Relaxed structures from a DFT study of the recoil ejection of Mo from the surface of bare Mo(110)

They can include metastable forms, forms that only their symmetry keeps from distorting, and reference structures, such as a clean host or a free molecule. Many lattices were held, and may come from another functional. Learned potentials proposed many of the starting structures, and made any amorphous part.

A slab (60 Mo atoms), relaxed in r2SCAN with the first 24 atoms held:
60
Lattice="10.4275 0 0 -3.7918 8.0437 0 0 0 22.8" pbc="T T F"
Mo 1.422 0.67 2
Mo 6.636 0.67 2
Mo -0.948 2.011 2
Mo 4.266 2.011 2
Mo 1.896 3.351 2
Mo 7.11 3.351 2
Mo -0.474 4.692 2
Mo 4.74 4.692 2
Mo -2.844 6.033 2
Mo 2.37 6.033 2
Mo 0 7.373 2
Mo 5.214 7.373 2
Mo 0 0 4.223
Mo 5.214 0 4.223
Mo 2.844 1.341 4.223
Mo 8.058 1.341 4.223
Mo 0.474 2.681 4.223
Mo 5.688 2.681 4.223
Mo -1.896 4.022 4.223
Mo 3.318 4.022 4.223
Mo 0.948 5.362 4.223
Mo 6.162 5.362 4.223
Mo -1.422 6.703 4.223
Mo 3.792 6.703 4.223
Mo 1.422 0.67 6.447
Mo 6.636 0.67 6.446
Mo -0.948 2.011 6.447
Mo 4.266 2.011 6.447
Mo 1.896 3.351 6.447
Mo 7.11 3.351 6.447
Mo -0.474 4.692 6.447
Mo 4.74 4.692 6.447
Mo -2.844 6.033 6.446
Mo 2.37 6.033 6.446
Mo 0 7.373 6.446
Mo 5.214 7.373 6.447
Mo 0 0 8.689
Mo 5.214 0 8.689
Mo 2.844 1.34 8.689
Mo 8.058 1.341 8.689
Mo 0.474 2.681 8.689
Mo 5.688 2.681 8.689
Mo -1.896 4.022 8.689
Mo 3.318 4.022 8.689
Mo 0.948 5.362 8.689
Mo 6.162 5.362 8.689
Mo -1.422 6.703 8.689
Mo 3.792 6.703 8.689
Mo 1.422 0.67 10.797
Mo 6.635 0.67 10.797
Mo -0.948 2.01 10.797
Mo 4.266 2.011 10.797
Mo 1.896 3.351 10.797
Mo 7.111 3.351 10.797
Mo -0.473 4.693 10.797
Mo 4.74 4.692 10.796
Mo -2.843 6.033 10.797
Mo 2.37 6.032 10.797
Mo 0 7.374 10.797
Mo 5.213 7.373 10.797
